Relaxed structures from a DFT study of these cases:
- a top Hf atom (originally bonded to 5 F and 1 O) carrying 2 PMe3 on amorphous HfO2 with 6.7 F per nm²
- a top Hf atom (originally bonded to 5 F and 1 O) carrying 1 PMe3 on amorphous HfO2 with 6.7 F per nm²
- the reaction Hf(PMe3)* + PMe3(g) → Hf(PMe3)2* at a top Hf atom (originally bonded to 5 F and 1 O) on amorphous HfO2 with 6.7 F per nm²
- the reaction Hf(PMe3)2* + 4 F* → Hf vacancy + HfF4(PMe3)2(g) at a top Hf atom (originally bonded to 5 F and 1 O) on amorphous HfO2 with 6.7 F per nm²
- the reaction Hf* + 4 F* → Hf vacancy + HfF4(g) at a top Hf atom (originally bonded to 5 F and 1 O) on amorphous HfO2 with 6.7 F per nm²
- the reaction Hf* + 4 F* + 2 PMe3(g) → Hf vacancy + HfF4(PMe3)2(g) at a top Hf atom (originally bonded to 5 F and 1 O) on amorphous HfO2 with 6.7 F per nm²

They can include metastable forms and reference structures, such as a clean host or a free molecule. Learned potentials proposed many of the starting structures, and made any amorphous part.

A slab (C6F8H24Hf28O55P2), relaxed in r2SCAN+rVV10 with the first 49 atoms held:
123
Lattice="11.0452 0 0 -0.3012 10.8186 0 0 0 32.5" pbc="T T F"
H 3.936 6.808 6
O 4.147 7.473 6.655
H 0.503 1.544 7.021
H 2.618 3.776 7.005
O 1.034 0.885 7.479
O 1.971 3.436 7.627
H 6.892 8.544 7.691
O 1.544 9.102 7.869
O 9.528 8.735 8.066
Hf 3.057 7.979 8.209
H 4.377 10.627 8.22
O 2.018 6.307 8.3
O 4.565 9.685 8.312
O 6.901 8.257 8.61
Hf -0.088 9.996 8.559
O 10.165 4.413 8.75
Hf 2.333 1.742 8.914
O 4.261 1.958 8.916
Hf 1.026 4.792 8.981
H 6.879 6.044 8.958
O 9.872 0.572 9.287
O 6.962 5.309 9.578
O 7.571 2.533 9.751
Hf 8.725 8.243 9.782
O 1.72 0.124 9.932
Hf 5.617 9.168 10.042
O 1.548 3.061 10.13
Hf 8.717 4.309 10.109
O 3.958 7.954 10.117
Hf 5.618 2.347 10.356
O 9.403 6.454 10.389
O 10.53 9.066 10.431
O 5.564 0.263 10.567
Hf 8.797 1.012 10.78
O 7.66 9.826 10.836
O 0.983 5.385 10.872
O 5.046 4.194 10.951
O 6.887 7.56 10.973
O 9.74 2.813 11.216
Hf 6.206 5.764 11.69
O 1.466 8.172 11.661
Hf 0.733 10.249 11.7
Hf -0.152 6.857 11.828
Hf 0.517 3.438 11.92
O 7.726 4.499 11.956
O 4.279 2.079 12.061
O 6.846 1.814 12.203
Hf 3.387 7.977 12.179
O 5.192 9.052 12.168
O 9.972 0.177 12.254
O 0.998 1.5 12.359
O 4.171 6.135 12.358
O 10.277 5.046 12.605
O 2.783 10.206 12.577
Hf 5.165 0.311 12.651
Hf 7.382 8.686 12.735
Hf 4.06 3.939 12.838
O 9.418 8.109 12.8
O 2.064 4.052 13.171
O 6.775 6.881 13.451
O 6.726 10.461 13.468
Hf 7.417 3.175 13.612
O 5.793 4.33 13.631
O 0.438 9.915 13.732
O 0.434 6.847 13.892
Hf 10.753 1.071 13.987
O -0.063 3.157 14.2
O 2.999 8.121 14.247
O 8.839 1.765 14.291
O 4.503 0.047 14.567
Hf 10.257 5.131 14.585
O 3.794 2.697 14.731
Hf 10.14 8.636 14.742
Hf 2.257 10.118 14.745
O 8.274 4.747 14.873
O 7.913 8.723 14.857
O 6.519 1.866 15.044
Hf 7.857 0.172 15.137
O 1.508 1.232 15.09
Hf 1.887 3.296 15.069
O 3.245 5.243 15.221
Hf 1.873 6.874 15.335
Hf 7.513 6.697 15.352
O 9.575 10.527 15.375
O 9.546 6.842 15.566
O 0.801 5.025 15.831
O 0.955 8.61 15.859
Hf 4.815 1.469 16.012
F 5.613 6.105 16.028
F 2.943 10.761 16.59
F 6.228 10.756 16.637
F 5.373 3.556 16.696
Hf 4.112 5.064 16.944
F 2.74 3.427 17.046
F 3.062 6.901 17.147
F 7.399 7.34 17.21
H 7.667 3.83 17.459
H 8.396 5.397 17.894
F 4.752 1.53 17.978
H 0.514 5.121 18.145
C 7.85 4.534 18.271
H 0.975 6.706 18.771
H 8.45 4.046 19.043
P 6.259 5.084 18.992
C 0.932 5.642 19.007
H 1.709 2.814 19.312
P 2.615 5.028 19.341
H 5.687 2.802 19.545
H 7.149 7.251 19.476
H 0.297 5.492 19.883
C 2.309 3.37 20.031
C 5.952 3.685 20.134
C 6.791 6.433 20.1
H 3.24 2.82 20.161
H 3.258 7.085 20.417
H 6.85 3.476 20.72
H 5.958 6.79 20.704
H 5.136 3.905 20.821
C 3.086 6.065 20.766
H 7.591 6.093 20.762
H 1.775 3.435 20.981
H 3.999 5.701 21.234
H 2.287 6.074 21.51

A slab (C6F8H24Hf28O55P2), relaxed in r2SCAN+rVV10 with the first 49 atoms held:
123
Lattice="11.0452 0 0 -0.3012 10.8186 0 0 0 32.5" pbc="T T F"
H 3.936 6.808 6
O 4.147 7.473 6.655
H 0.503 1.544 7.021
H 2.618 3.776 7.005
O 1.034 0.885 7.479
O 1.971 3.436 7.627
H 6.892 8.544 7.691
O 1.544 9.102 7.869
O 9.528 8.735 8.066
Hf 3.057 7.979 8.209
H 4.377 10.627 8.22
O 2.018 6.307 8.3
O 4.565 9.685 8.312
O 6.901 8.257 8.61
Hf -0.088 9.996 8.559
O 10.165 4.413 8.75
Hf 2.333 1.742 8.914
O 4.261 1.958 8.916
Hf 1.026 4.792 8.981
H 6.879 6.044 8.958
O 9.872 0.572 9.287
O 6.962 5.309 9.578
O 7.571 2.533 9.751
Hf 8.725 8.243 9.782
O 1.72 0.124 9.932
Hf 5.617 9.168 10.042
O 1.548 3.061 10.13
Hf 8.717 4.309 10.109
O 3.958 7.954 10.117
Hf 5.618 2.347 10.356
O 9.403 6.454 10.389
O 10.53 9.066 10.431
O 5.564 0.263 10.567
Hf 8.797 1.012 10.78
O 7.66 9.826 10.836
O 0.983 5.385 10.872
O 5.046 4.194 10.951
O 6.887 7.56 10.973
O 9.74 2.813 11.216
Hf 6.206 5.764 11.69
O 1.466 8.172 11.661
Hf 0.733 10.249 11.7
Hf -0.152 6.857 11.828
Hf 0.517 3.438 11.92
O 7.726 4.499 11.956
O 4.279 2.079 12.061
O 6.846 1.814 12.203
Hf 3.387 7.977 12.179
O 5.192 9.052 12.168
O 9.967 0.152 12.252
O 0.975 1.475 12.334
O 4.164 6.113 12.328
O 10.281 5.026 12.566
O 2.81 10.18 12.583
Hf 5.146 0.306 12.658
Hf 4.025 4.03 12.733
Hf 7.373 8.672 12.742
O 9.404 8.089 12.776
O 2.101 3.806 13.197
O 6.718 6.852 13.445
O 6.704 10.448 13.467
Hf 7.384 3.108 13.665
O 5.681 4.15 13.705
O 0.461 9.897 13.726
O 0.423 6.85 13.863
Hf 10.773 1.052 13.979
O 8.841 1.715 14.245
O 10.952 3.138 14.227
O 3.039 8.089 14.249
Hf 10.195 5.125 14.537
O 4.44 0.219 14.573
Hf 10.164 8.583 14.728
O 7.905 8.693 14.831
Hf 2.268 10.11 14.759
O 8.215 4.704 14.852
Hf 7.907 0.103 15.12
O 1.558 1.213 15.069
O 3.212 5.075 15.083
O 6.576 1.8 15.166
Hf 1.82 3.336 15.188
Hf 1.908 6.793 15.346
Hf 7.456 6.621 15.352
O 9.612 10.487 15.362
O 9.488 6.807 15.508
O 0.723 5.079 15.723
O 3.756 2.748 15.818
O 0.976 8.559 15.835
F 5.597 5.863 16.044
Hf 4.989 1.268 16.275
F 6.264 10.472 16.56
F 3.062 10.574 16.658
Hf 4.114 4.596 16.882
F 5.751 3.497 17.151
F 2.09 3.837 17.22
F 2.857 6.451 17.168
F 7.416 7.268 17.182
H 5.293 8.135 17.344
F 5.2 1.109 18.206
H 1.856 1.61 18.392
C 5.005 8.083 18.388
H 3.985 8.454 18.487
H 7.377 5.734 18.83
P 5.038 6.367 19.017
H 5.682 8.721 18.958
H 3.255 0.808 19.116
C 2.535 1.611 19.244
P 3.388 3.227 19.365
H 1.101 3.922 19.552
C 6.716 6.015 19.644
H 2.145 5.263 19.985
C 2.005 4.192 20.095
H 7.13 6.89 20.148
H 1.957 1.45 20.158
H 5.298 2.226 20.393
H 6.651 5.187 20.351
H 3.178 7.074 20.418
C 4.177 6.684 20.608
C 4.529 2.909 20.756
H 5.009 3.825 21.094
H 1.873 3.947 21.152
H 4.096 5.793 21.227
H 4.743 7.443 21.153
H 4.003 2.452 21.597

A slab (C6F8H24Hf28O55P2), relaxed in r2SCAN+rVV10 with the first 49 atoms held:
123
Lattice="11.0452 0 0 -0.3012 10.8186 0 0 0 32.5" pbc="T T F"
H 3.936 6.808 6
O 4.147 7.473 6.655
H 0.503 1.544 7.021
H 2.618 3.776 7.005
O 1.034 0.885 7.479
O 1.971 3.436 7.627
H 6.892 8.544 7.691
O 1.544 9.102 7.869
O 9.528 8.735 8.066
Hf 3.057 7.979 8.209
H 4.377 10.627 8.22
O 2.018 6.307 8.3
O 4.565 9.685 8.312
O 6.901 8.257 8.61
Hf -0.088 9.996 8.559
O 10.165 4.413 8.75
Hf 2.333 1.742 8.914
O 4.261 1.958 8.916
Hf 1.026 4.792 8.981
H 6.879 6.044 8.958
O 9.872 0.572 9.287
O 6.962 5.309 9.578
O 7.571 2.533 9.751
Hf 8.725 8.243 9.782
O 1.72 0.124 9.932
Hf 5.617 9.168 10.042
O 1.548 3.061 10.13
Hf 8.717 4.309 10.109
O 3.958 7.954 10.117
Hf 5.618 2.347 10.356
O 9.403 6.454 10.389
O 10.53 9.066 10.431
O 5.564 0.263 10.567
Hf 8.797 1.012 10.78
O 7.66 9.826 10.836
O 0.983 5.385 10.872
O 5.046 4.194 10.951
O 6.887 7.56 10.973
O 9.74 2.813 11.216
Hf 6.206 5.764 11.69
O 1.466 8.172 11.661
Hf 0.733 10.249 11.7
Hf -0.152 6.857 11.828
Hf 0.517 3.438 11.92
O 7.726 4.499 11.956
O 4.279 2.079 12.061
O 6.846 1.814 12.203
Hf 3.387 7.977 12.179
O 5.192 9.052 12.168
O 9.924 0.158 12.265
O 0.933 1.464 12.319
O 4.187 6.122 12.333
O 2.793 10.155 12.543
O 10.321 5.031 12.605
Hf 5.197 0.31 12.661
Hf 4.01 4.031 12.734
O 9.392 8.091 12.804
Hf 7.364 8.737 12.78
O 2.109 3.765 13.206
O 6.811 6.809 13.405
O 6.663 10.445 13.581
Hf 7.373 3.079 13.679
O 0.433 9.863 13.709
O 5.658 4.181 13.789
O 0.4 6.851 13.902
Hf 10.737 1.042 13.977
O 3.028 8.119 14.236
O 8.807 1.719 14.304
O -0.075 3.133 14.284
O 4.281 0.41 14.468
Hf 10.287 5.099 14.584
O 8.293 4.697 14.685
Hf 10.119 8.543 14.746
Hf 2.233 10.132 14.684
O 7.878 8.6 14.913
O 1.61 1.191 14.961
O 3.284 5.196 14.951
O 6.493 1.888 15.227
Hf 7.424 6.488 15.23
Hf 1.833 3.252 15.305
Hf 1.897 6.86 15.341
O 9.615 10.439 15.29
Hf 7.926 0.169 15.364
O 9.437 6.745 15.613
O 0.861 5.095 15.785
F 5.403 6.817 15.76
O 0.945 8.554 15.858
O 3.88 3.017 16.1
Hf 4.906 1.227 16.215
F 5.822 10.299 16.255
F 6.501 4.855 16.536
Hf 4.458 5.007 16.498
F 3.029 10.573 16.612
H 7.021 8.195 17.044
F 1.145 2.862 17.076
F 3.028 6.471 17.102
F 8.206 0.648 17.225
H 4.369 8.768 17.496
H 7.928 6.851 17.875
C 7.209 7.671 17.987
F 5.207 1.343 18.143
C 4.601 8.585 18.542
H 7.676 8.42 18.631
P 5.612 7.077 18.666
H 5.129 9.458 18.934
H 3.151 1.761 18.966
H 1.715 2.784 19.106
P 3.738 4.109 19.068
H 3.658 8.457 19.075
C 2.735 2.641 19.451
H 1.795 5.431 19.504
H 5.572 2.773 19.782
H 6.029 4.478 19.843
H 3.236 6.371 19.872
C 2.786 5.386 19.959
C 5.234 3.771 20.059
H 2.758 2.496 20.535
C 6.041 7.057 20.455
H 6.889 6.394 20.632
H 6.311 8.065 20.777
H 2.684 5.116 21.012
H 4.997 3.797 21.126
H 5.204 6.705 21.056

A slab (C6F8H24Hf28O55P2), relaxed in r2SCAN+rVV10 with the first 49 atoms held:
123
Lattice="11.0452 0 0 -0.3012 10.8186 0 0 0 32.5" pbc="T T F"
H 3.936 6.808 6
O 4.147 7.473 6.655
H 0.503 1.544 7.021
H 2.618 3.776 7.005
O 1.034 0.885 7.479
O 1.971 3.436 7.627
H 6.892 8.544 7.691
O 1.544 9.102 7.869
O 9.528 8.735 8.066
Hf 3.057 7.979 8.209
H 4.377 10.627 8.22
O 2.018 6.307 8.3
O 4.565 9.685 8.312
O 6.901 8.257 8.61
Hf -0.088 9.996 8.559
O 10.165 4.413 8.75
Hf 2.333 1.742 8.914
O 4.261 1.958 8.916
Hf 1.026 4.792 8.981
H 6.879 6.044 8.958
O 9.872 0.572 9.287
O 6.962 5.309 9.578
O 7.571 2.533 9.751
Hf 8.725 8.243 9.782
O 1.72 0.124 9.932
Hf 5.617 9.168 10.042
O 1.548 3.061 10.13
Hf 8.717 4.309 10.109
O 3.958 7.954 10.117
Hf 5.618 2.347 10.356
O 9.403 6.454 10.389
O 10.53 9.066 10.431
O 5.564 0.263 10.567
Hf 8.797 1.012 10.78
O 7.66 9.826 10.836
O 0.983 5.385 10.872
O 5.046 4.194 10.951
O 6.887 7.56 10.973
O 9.74 2.813 11.216
Hf 6.206 5.764 11.69
O 1.466 8.172 11.661
Hf 0.733 10.249 11.7
Hf -0.152 6.857 11.828
Hf 0.517 3.438 11.92
O 7.726 4.499 11.956
O 4.279 2.079 12.061
O 6.846 1.814 12.203
Hf 3.387 7.977 12.179
O 5.192 9.052 12.168
O 9.956 0.151 12.242
O 0.967 1.466 12.327
O 4.168 6.115 12.328
O 10.291 5.028 12.595
O 2.805 10.147 12.57
Hf 5.215 0.312 12.682
Hf 4.05 4.025 12.707
O 9.413 8.085 12.821
Hf 7.348 8.693 12.801
O 2.129 3.758 13.166
O 6.752 6.837 13.437
O 6.663 10.419 13.602
Hf 7.378 3.088 13.69
O 5.664 4.151 13.744
O 0.451 9.88 13.712
O 0.484 6.758 13.873
Hf 10.723 1.03 13.959
O 10.957 3.12 14.178
O 8.811 1.711 14.29
O 3.054 8.106 14.261
O 4.273 0.443 14.493
Hf 10.256 5.08 14.577
Hf 10.158 8.578 14.747
Hf 2.251 10.137 14.7
O 8.27 4.7 14.797
O 1.536 1.214 15.04
O 3.21 5.104 15.004
O 7.911 8.619 14.958
Hf 1.847 3.29 15.08
O 6.484 1.871 15.175
Hf 1.918 6.839 15.312
O 9.625 10.456 15.306
Hf 7.923 0.18 15.377
Hf 7.533 6.59 15.36
O 9.581 6.77 15.539
O 0.964 8.547 15.829
O 0.808 4.901 15.853
F 5.499 6.229 15.886
O 3.619 2.866 16.084
Hf 4.918 1.269 16.257
F 5.839 10.358 16.327
F 3.032 10.542 16.608
Hf 4.236 4.815 16.719
F 5.835 3.791 17.114
F 2.895 6.552 17.112
F 8.248 0.83 17.18
F 7.559 6.522 17.31
H 0.669 2.62 17.43
H 2.047 1.554 17.836
H 6.239 8.161 17.835
H 4.505 8.516 17.909
F 4.9 1.304 18.205
C 1.418 2.369 18.19
H 0.411 5.117 18.384
C 5.359 8.131 18.467
P 2.405 3.836 18.657
P 5 6.428 19.01
H 0.851 2.031 19.061
C 1.079 4.946 19.23
H 7.264 5.704 19.347
H 5.523 8.773 19.336
H 1.466 5.907 19.553
H 3.891 2.373 19.811
H 2.947 7.398 19.831
H 0.52 4.479 20.043
C 6.425 5.898 20.012
C 3.258 3.201 20.137
C 3.768 6.855 20.3
H 6.174 4.978 20.542
H 3.892 3.962 20.586
H 6.697 6.669 20.736
H 3.372 5.989 20.828
H 2.532 2.85 20.873
H 4.245 7.517 21.026

A slab (C6F8H24Hf28O55P2), relaxed in r2SCAN+rVV10 with the first 49 atoms held:
123
Lattice="11.0452 0 0 -0.3012 10.8186 0 0 0 32.5" pbc="T T F"
H 3.936 6.808 6
O 4.147 7.473 6.655
H 0.503 1.544 7.021
H 2.618 3.776 7.005
O 1.034 0.885 7.479
O 1.971 3.436 7.627
H 6.892 8.544 7.691
O 1.544 9.102 7.869
O 9.528 8.735 8.066
Hf 3.057 7.979 8.209
H 4.377 10.627 8.22
O 2.018 6.307 8.3
O 4.565 9.685 8.312
O 6.901 8.257 8.61
Hf -0.088 9.996 8.559
O 10.165 4.413 8.75
Hf 2.333 1.742 8.914
O 4.261 1.958 8.916
Hf 1.026 4.792 8.981
H 6.879 6.044 8.958
O 9.872 0.572 9.287
O 6.962 5.309 9.578
O 7.571 2.533 9.751
Hf 8.725 8.243 9.782
O 1.72 0.124 9.932
Hf 5.617 9.168 10.042
O 1.548 3.061 10.13
Hf 8.717 4.309 10.109
O 3.958 7.954 10.117
Hf 5.618 2.347 10.356
O 9.403 6.454 10.389
O 10.53 9.066 10.431
O 5.564 0.263 10.567
Hf 8.797 1.012 10.78
O 7.66 9.826 10.836
O 0.983 5.385 10.872
O 5.046 4.194 10.951
O 6.887 7.56 10.973
O 9.74 2.813 11.216
Hf 6.206 5.764 11.69
O 1.466 8.172 11.661
Hf 0.733 10.249 11.7
Hf -0.152 6.857 11.828
Hf 0.517 3.438 11.92
O 7.726 4.499 11.956
O 4.279 2.079 12.061
O 6.846 1.814 12.203
Hf 3.387 7.977 12.179
O 5.192 9.052 12.168
O 9.963 0.16 12.223
O 0.994 1.492 12.374
O 4.137 6.142 12.35
O 10.299 5.057 12.616
O 2.768 10.159 12.596
Hf 5.217 0.322 12.683
Hf 4.025 3.962 12.766
O 9.394 8.075 12.832
Hf 7.342 8.735 12.816
O 2.041 4.126 13.174
O 6.72 6.879 13.416
Hf 7.369 3.203 13.601
O 5.773 4.433 13.578
O 0.404 9.847 13.718
O 6.643 10.426 13.708
Hf 10.643 1.002 13.955
O 0.472 6.839 13.951
O 10.947 3.096 14.177
O 8.764 1.795 14.287
O 3.042 8.115 14.316
O 4.323 0.345 14.508
O 3.806 2.908 14.564
Hf 10.392 5.088 14.582
Hf 2.236 10.127 14.716
O 8.395 4.665 14.753
Hf 10.093 8.582 14.764
O 7.923 8.498 14.933
O 1.438 1.097 15.039
Hf 1.854 3.083 15.015
O 6.394 2.092 15.091
Hf 7.572 6.509 15.181
O 9.451 10.463 15.247
Hf 7.771 0.477 15.44
Hf 1.892 6.927 15.442
O 9.587 6.725 15.647
O 1.056 4.924 15.732
F 3.606 5.594 15.764
O 0.966 8.622 15.897
Hf 4.598 1.727 16.001
F 3.286 0.067 16.633
F 5.992 0.207 16.638
F 6.461 6.303 16.724
O 2.768 2.855 16.836
H 10.505 3.082 17.012
F 8.413 1.056 17.188
F 5.083 3.527 17.181
H 5.384 8.349 17.222
F 2.195 6.513 17.514
Hf 3.288 4.604 17.662
H 0.442 1.905 17.893
H 10.402 5.882 17.866
H 3.809 8.753 17.921
C 10.86 2.791 18.003
C 4.812 8.384 18.146
H 9.977 2.538 18.591
P 0.772 4.136 18.77
H 5.287 9.095 18.826
C 10.629 5.513 18.868
P 4.685 6.73 18.899
H 7.065 6.339 18.982
H 9.706 5.191 19.353
H 0.022 6.336 19.434
F 3.695 4.047 19.468
C 6.279 6.432 19.728
H 2.602 7.351 19.962
H 6.207 5.495 20.281
C 3.593 7.08 20.328
H 6.518 7.244 20.418
H 1.544 2.692 20.535
C 0.912 3.579 20.499
H -0.07 3.349 20.917
H 3.514 6.188 20.949
H 3.985 7.905 20.926
H 1.393 4.355 21.093

A slab (C6F8H24Hf28O55P2), relaxed in r2SCAN+rVV10 with the first 49 atoms held:
123
Lattice="11.0452 0 0 -0.3012 10.8186 0 0 0 32.5" pbc="T T F"
H 3.936 6.808 6
O 4.147 7.473 6.655
H 0.503 1.544 7.021
H 2.618 3.776 7.005
O 1.034 0.885 7.479
O 1.971 3.436 7.627
H 6.892 8.544 7.691
O 1.544 9.102 7.869
O 9.528 8.735 8.066
Hf 3.057 7.979 8.209
H 4.377 10.627 8.22
O 2.018 6.307 8.3
O 4.565 9.685 8.312
O 6.901 8.257 8.61
Hf -0.088 9.996 8.559
O 10.165 4.413 8.75
Hf 2.333 1.742 8.914
O 4.261 1.958 8.916
Hf 1.026 4.792 8.981
H 6.879 6.044 8.958
O 9.872 0.572 9.287
O 6.962 5.309 9.578
O 7.571 2.533 9.751
Hf 8.725 8.243 9.782
O 1.72 0.124 9.932
Hf 5.617 9.168 10.042
O 1.548 3.061 10.13
Hf 8.717 4.309 10.109
O 3.958 7.954 10.117
Hf 5.618 2.347 10.356
O 9.403 6.454 10.389
O 10.53 9.066 10.431
O 5.564 0.263 10.567
Hf 8.797 1.012 10.78
O 7.66 9.826 10.836
O 0.983 5.385 10.872
O 5.046 4.194 10.951
O 6.887 7.56 10.973
O 9.74 2.813 11.216
Hf 6.206 5.764 11.69
O 1.466 8.172 11.661
Hf 0.733 10.249 11.7
Hf -0.152 6.857 11.828
Hf 0.517 3.438 11.92
O 7.726 4.499 11.956
O 4.279 2.079 12.061
O 6.846 1.814 12.203
Hf 3.387 7.977 12.179
O 5.192 9.052 12.168
O 9.962 0.161 12.238
O 0.995 1.497 12.349
O 4.149 6.148 12.36
O 10.294 5.062 12.616
O 2.8 10.204 12.596
Hf 5.134 0.312 12.681
Hf 4.013 3.966 12.772
O 9.397 8.087 12.807
Hf 7.359 8.714 12.752
O 2.031 4.15 13.172
O 6.732 6.882 13.42
Hf 7.352 3.159 13.642
O 5.773 4.392 13.592
O 6.642 10.422 13.582
O 0.43 9.881 13.712
O 0.439 6.876 13.936
Hf 10.695 1.046 13.952
O -0.088 3.125 14.184
O 8.8 1.776 14.298
O 3.033 8.141 14.288
O 4.42 0.277 14.607
O 3.782 2.933 14.555
Hf 10.367 5.11 14.583
Hf 10.131 8.609 14.742
O 8.357 4.7 14.766
Hf 2.252 10.157 14.755
O 7.926 8.623 14.882
O 1.477 1.157 15.017
Hf 1.869 3.156 15.062
Hf 7.846 0.223 15.228
O 6.456 1.902 15.186
Hf 7.579 6.564 15.19
O 9.557 10.509 15.31
Hf 1.886 6.946 15.423
O 9.563 6.786 15.619
O 1.021 4.989 15.714
F 3.601 5.651 15.687
O 0.964 8.657 15.872
Hf 4.605 1.786 16.064
F 3.18 0.084 16.617
F 6.478 6.391 16.739
H 4.921 8.206 16.669
O 2.796 3.006 16.886
F 5.164 3.814 16.889
F 7.05 10.605 17.039
F 2.266 6.609 17.435
H 3.537 8.835 17.595
Hf 3.436 4.732 17.655
C 4.571 8.498 17.658
F 5.233 1.278 17.832
H 5.176 9.336 18.009
P 4.638 7.094 18.827
H 7.055 7.036 18.898
F 2.106 4.646 19.061
H 6.548 2.435 19.154
H 3.713 1.306 19.392
C 6.275 7.262 19.621
H 2.494 7.705 19.74
P 4.539 3.53 19.873
H 6.893 4.02 19.876
C 6.302 3.107 19.973
H 6.408 8.283 19.986
C 3.513 7.725 20.126
C 3.606 2.006 20.217
H 2.556 2.282 20.324
H 3.782 8.752 20.382
H 6.367 6.572 20.46
H 6.534 2.629 20.927
H 3.557 7.108 21.021
H 3.961 1.548 21.143
C 4.243 4.444 21.425
H 3.2 4.757 21.457
H 4.882 5.323 21.492
H 4.454 3.796 22.279
